Relaxed structures: GaAs0.25Sb0.75/Al0.4375Ga0.5625Sb on In0.1875Ga0.8125Sb(001)

Each layer is strained to the substrate's lattice, and an alloy is one quasirandom cell.

Bulk GaAs0.25Sb0.75, strained in its (001) plane (4 As, 16 Ga and 12 Sb atoms), relaxed in r2SCAN+rVV10:
32
Lattice="8.7497 0 0 0 8.7497 0 0 0 11.6376" pbc="T T T"
Ga 0.093 0.106 0.725
Ga 4.276 0.119 0.75
Ga 4.365 4.248 0.685
Ga 0.008 4.264 0.653
Sb 6.577 0.051 2.149
As 2.165 0.061 2.153
Sb 2.168 4.338 2.166
Sb 6.581 4.322 2.156
Ga 2.177 6.675 3.513
Ga 2.095 2.099 3.631
Ga 6.567 6.568 3.579
Ga 6.668 2.179 3.71
As 0.019 2.166 5.069
Sb 4.367 2.169 5.06
Sb 0.011 6.581 5.066
Sb 4.36 6.583 5.059
Ga 0 0.113 6.498
Ga 0.017 4.259 6.471
Ga 4.36 4.355 6.541
Ga 4.377 0.021 6.571
Sb 2.174 0.042 8.028
Sb 6.577 0.041 8.032
Sb 2.174 4.328 8.023
Sb 6.575 4.333 8.026
Ga 2.171 6.558 9.436
Ga 6.579 6.575 9.467
Ga 2.188 2.185 9.601
Ga 6.559 2.171 9.621
As 0.019 2.172 10.932
As 4.353 2.172 10.939
Sb 0.019 6.572 10.946
Sb 4.356 6.569 10.945

Bulk Al0.4375Ga0.5625Sb, strained in its (001) plane (7 Al, 9 Ga and 16 Sb atoms), relaxed in r2SCAN+rVV10:
32
Lattice="8.7497 0 0 0 8.7497 0 0 0 12.1759" pbc="T T T"
Ga 4.38 4.38 0.77
Al 8.746 4.38 0.767
Ga 4.38 8.745 0.769
Al 8.746 8.745 0.767
Sb 6.553 -0.001 2.298
Sb 2.198 4.386 2.284
Sb 6.552 4.376 2.295
Sb 2.197 8.739 2.288
Al 2.194 2.191 3.808
Ga 6.554 2.19 3.811
Ga 2.195 6.56 3.809
Ga 6.555 6.559 3.81
Sb 4.385 2.188 5.337
Sb 8.74 2.196 5.323
Sb 4.376 6.561 5.327
Sb 8.749 6.554 5.313
Ga 4.38 4.379 6.841
Ga 8.745 4.38 6.839
Ga 4.38 8.745 6.84
Al 8.745 8.746 6.842
Sb 2.198 0 8.359
Sb 2.19 4.375 8.352
Sb 6.56 4.385 8.363
Sb 6.551 8.739 8.37
Al 2.193 2.189 9.889
Al 6.556 2.188 9.892
Al 2.192 6.561 9.887
Ga 6.555 6.56 9.89
Sb 0 2.188 11.416
Sb 4.375 2.19 11.432
Sb 4.384 6.56 11.422
Sb 8.74 6.562 11.405

A superlattice of the two layers (10 Al, 6 As, 38 Ga and 42 Sb atoms), relaxed in r2SCAN:
96
Lattice="8.7497 0 0 0 8.7497 0 0 0 35.7166" pbc="T T T"
Ga 0.004 4.383 0.635
Ga 4.37 4.354 0.694
Ga 0.1 8.744 0.724
Ga 4.27 0.021 0.772
As 2.161 0.016 2.172
Sb 6.584 0.007 2.158
Sb 2.161 4.372 2.164
Sb 6.588 4.366 2.161
Ga 2.09 2.101 3.607
Ga 6.569 6.567 3.635
Ga 2.175 6.666 3.564
Ga 6.673 2.18 3.675
Sb 4.369 2.171 5.04
As 0.017 2.167 5.058
Sb 0.013 6.577 5.11
Sb 4.359 6.582 5.098
Ga 0.001 0.122 6.511
Ga 0.017 4.247 6.489
Ga 4.376 0.035 6.582
Ga 4.36 4.343 6.553
Sb 6.577 0.049 8.046
Sb 2.174 0.051 8.043
Sb 2.175 4.321 8.04
Sb 6.575 4.328 8.041
Ga 2.171 6.56 9.449
Ga 6.578 6.576 9.48
Ga 2.187 2.186 9.624
Ga 6.561 2.174 9.64
As 0.018 2.174 10.953
As 4.354 2.173 10.955
Sb 0.018 6.572 10.966
Sb 4.356 6.57 10.963
Ga 4.365 4.244 12.341
Ga 0.006 4.262 12.317
Ga 0.09 0.11 12.385
Ga 4.277 0.125 12.404
As 2.167 0.066 13.807
Sb 6.573 0.059 13.811
Sb 2.172 4.332 13.826
Sb 6.576 4.315 13.821
Ga 6.564 6.57 15.226
Ga 2.182 6.678 15.156
Ga 2.102 2.096 15.305
Ga 6.663 2.177 15.393
Sb 0.015 6.583 16.703
Sb 4.359 6.589 16.707
As 0.026 2.164 16.755
Sb 4.362 2.164 16.766
Al 0.026 4.273 18.118
Al 0.002 0.099 18.162
Ga 4.349 4.385 18.21
Ga 4.377 8.742 18.265
Sb 2.171 0.003 19.728
Sb 6.581 0.013 19.728
Sb 2.173 4.37 19.713
Sb 6.574 4.364 19.668
Ga 6.555 2.204 21.23
Ga 6.583 6.548 21.204
Ga 2.165 6.556 21.223
Al 2.191 2.192 21.251
Sb 4.379 6.557 22.711
Sb 4.389 2.192 22.76
Sb 8.734 2.199 22.754
Sb 8.745 6.549 22.75
Ga 4.383 8.737 24.248
Ga 4.381 4.387 24.254
Ga 8.745 4.377 24.27
Al 8.743 8.747 24.267
Sb 2.194 4.376 25.772
Sb 6.557 4.385 25.781
Sb 2.202 8.748 25.778
Sb 6.548 8.737 25.788
Al 2.197 2.191 27.308
Al 6.554 2.188 27.306
Al 2.193 6.558 27.305
Ga 6.553 6.558 27.301
Sb 4.379 2.195 28.848
Sb 8.746 2.192 28.832
Sb 4.388 6.555 28.833
Sb 8.734 6.557 28.816
Ga 4.382 8.744 30.343
Al 8.745 8.741 30.346
Ga 4.394 4.382 30.369
Al 8.733 4.384 30.365
Sb 2.199 4.391 31.858
Sb 6.551 4.379 31.928
Sb 2.201 8.734 31.852
Sb 6.55 8.746 31.873
Al 2.195 2.187 33.358
Ga 6.554 2.159 33.415
Ga 2.206 6.564 33.382
Ga 6.543 6.593 33.429
Sb 0.016 2.167 34.893
Sb 4.357 2.168 34.913
Sb 0.022 6.585 34.885
Sb 4.351 6.581 34.952
